Relaxed crystal structures

Y2Rh3Pt3B4 (P6/mmm), relaxed in r2SCAN:
{"group": "P6/mmm", "cell": {"a": 5.38, "c": 6.511}, "sites": [["Y", "2e", 0, 0, 0.2424], ["B", "4h", "1/3", "2/3", 0.2415], ["Rh", "3f", 0.5, 0, 0], ["Pt", "3g", 0.5, 0, 0.5]]}

Y2Re3Rh3B4 (P6/mmm), no spin, relaxed in r2SCAN:
{"group": "P6/mmm", "cell": {"a": 5.482, "c": 6.182}, "sites": [["Y", "2e", 0, 0, 0.2451], ["B", "4h", "1/3", "2/3", 0.2455], ["Rh", "3f", 0.5, 0, 0], ["Re", "3g", 0.5, 0, 0.5]]}

Y2Sc4Rh3B6 (P6/mmm), relaxed in r2SCAN:
{"group": "P6/mmm", "cell": {"a": 5.559, "c": 7.66}, "sites": [["Y", "2e", 0, 0, 0.2224], ["Sc", "4h", "1/3", "2/3", 0.2786], ["Rh", "3f", 0.5, 0, 0], ["B", "6k", 0.3287, 0, 0.5]]}

Y3Sc4Rh6B8 (P6/mmm), relaxed in r2SCAN:
{"group": "P6/mmm", "cell": {"a": 5.52, "c": 10.831}, "sites": [["Y", "1a", 0, 0, 0], ["B", "2c", "1/3", "2/3", 0], ["Rh", "6i", 0.5, 0, 0.1348], ["Y", "2e", 0, 0, 0.3045], ["Sc", "4h", "1/3", "2/3", 0.3409], ["B", "6k", 0.3297, 0, 0.5]]}

Y3Zr4Rh6B8 (P6/mmm), relaxed in r2SCAN:
{"group": "P6/mmm", "cell": {"a": 5.529, "c": 10.982}, "sites": [["Y", "1a", 0, 0, 0], ["B", "2c", "1/3", "2/3", 0], ["Rh", "6i", 0.5, 0, 0.1332], ["Y", "2e", 0, 0, 0.3051], ["Zr", "4h", "1/3", "2/3", 0.3442], ["B", "6k", 0.3317, 0, 0.5]]}

Y3Sc4Zr3Rh6B14 (P6/mmm), relaxed in r2SCAN:
{"group": "P6/mmm", "cell": {"a": 5.502, "c": 14.431}, "sites": [["Y", "1a", 0, 0, 0], ["B", "2c", "1/3", "2/3", 0], ["Rh", "6i", 0.5, 0, 0.1014], ["Y", "2e", 0, 0, 0.2307], ["Sc", "4h", "1/3", "2/3", 0.2564], ["B", "12n", 0.3323, 0, 0.3765], ["Zr", "1b", 0, 0, 0.5], ["Zr", "2d", "1/3", "2/3", 0.5]]}

Y3Sc7Rh6B14 (P6/mmm), no spin, relaxed in r2SCAN:
{"group": "P6/mmm", "cell": {"a": 5.499, "c": 14.354}, "sites": [["Y", "1a", 0, 0, 0], ["B", "2c", "1/3", "2/3", 0], ["Rh", "6i", 0.5, 0, 0.1018], ["Y", "2e", 0, 0, 0.2301], ["Sc", "4h", "1/3", "2/3", 0.2571], ["B", "12n", 0.3319, 0, 0.3778], ["Sc", "1b", 0, 0, 0.5], ["Sc", "2d", "1/3", "2/3", 0.5]]}

Y4Sc6Zr4Rh9B22 (P6/mmm), relaxed in r2SCAN:
{"group": "P6/mmm", "cell": {"a": 5.487, "c": 20.984}, "sites": [["Rh", "3f", 0.5, 0, 0], ["Y", "2e", 0, 0, 0.075], ["B", "4h", "1/3", "2/3", 0.0739], ["Rh", "6i", 0.5, 0, 0.1413], ["Y", "2e", 0, 0, 0.2297], ["Sc", "4h", "1/3", "2/3", 0.2496], ["B", "12n", 0.3321, 0, 0.3313], ["Sc", "2e", 0, 0, 0.4159], ["Zr", "4h", "1/3", "2/3", 0.4163], ["B", "6k", 0.332, 0, 0.5]]}

Y4Sc4Rh9B10 (P6/mmm), no spin, relaxed in r2SCAN:
{"group": "P6/mmm", "cell": {"a": 5.505, "c": 13.87}, "sites": [["Rh", "3f", 0.5, 0, 0], ["Y", "2e", 0, 0, 0.1136], ["B", "4h", "1/3", "2/3", 0.1112], ["Rh", "6i", 0.5, 0, 0.213], ["Y", "2e", 0, 0, 0.3476], ["Sc", "4h", "1/3", "2/3", 0.376], ["B", "6k", 0.3307, 0, 0.5]]}

Y4Sc5Zr2Rh9B16 (P6/mmm), relaxed in PBEsol:
{"group": "P6/mmm", "cell": {"a": 5.454, "c": 17.316}, "sites": [["Rh", "3f", 0.5, 0, 0], ["Y", "2e", 0, 0, 0.0908], ["B", "4h", "1/3", "2/3", 0.0886], ["Rh", "6i", 0.5, 0, 0.1701], ["Y", "2e", 0, 0, 0.278], ["Sc", "4h", "1/3", "2/3", 0.3009], ["B", "12n", 0.3322, 0, 0.3989], ["Sc", "1b", 0, 0, 0.5], ["Zr", "2d", "1/3", "2/3", 0.5]]}

Y4Sc5Zr2Rh9B16 (P6/mmm), relaxed in r2SCAN:
{"group": "P6/mmm", "cell": {"a": 5.493, "c": 17.436}, "sites": [["Rh", "3f", 0.5, 0, 0], ["Y", "2e", 0, 0, 0.0904], ["B", "4h", "1/3", "2/3", 0.0887], ["Rh", "6i", 0.5, 0, 0.1697], ["Y", "2e", 0, 0, 0.2769], ["Sc", "4h", "1/3", "2/3", 0.2998], ["B", "12n", 0.3322, 0, 0.3985], ["Sc", "1b", 0, 0, 0.5], ["Zr", "2d", "1/3", "2/3", 0.5]]}

Y4Sc5Zr2Rh9B16 (R-3m), relaxed in r2SCAN:
{"group": "R-3m", "cell": {"a": 5.496, "c": 52.291}, "sites": [["Rh", "9e", 0.5, 0, 0], ["Y", "6c", 0, 0, 0.0303], ["B", "6c", 0, 0, 0.3628], ["B", "6c", 0, 0, 0.3038], ["Rh", "18h", 0.5, 0.5, 0.0565], ["Y", "6c", 0, 0, 0.0929], ["Sc", "6c", 0, 0, 0.4329], ["Sc", "6c", 0, 0, 0.2335], ["B", "36i", 0.332, -0.0003, 0.1328], ["Sc", "3b", 0, 0, 0.5], ["Zr", "6c", 0, 0, 0.1668]]}

Y4Sc5Zr2Rh9B16 (P-6m2), relaxed in r2SCAN:
{"group": "P-6m2", "cell": {"a": 5.497, "c": 17.42}, "sites": [["Rh", "3j", 0.5, 0.5, 0], ["Y", "2g", 0, 0, 0.0909], ["B", "2h", "1/3", "2/3", 0.0887], ["B", "2i", "2/3", "1/3", 0.0884], ["Rh", "6n", 0.5, 0.5, 0.1695], ["Y", "2g", 0, 0, 0.2788], ["Sc", "2h", "1/3", "2/3", 0.2988], ["Sc", "2i", "2/3", "1/3", 0.2996], ["B", "12o", 0.3322, -0.0002, 0.3985], ["Zr", "1b", 0, 0, 0.5], ["Sc", "1d", "1/3", "2/3", 0.5], ["Zr", "1f", "2/3", "1/3", 0.5]]}
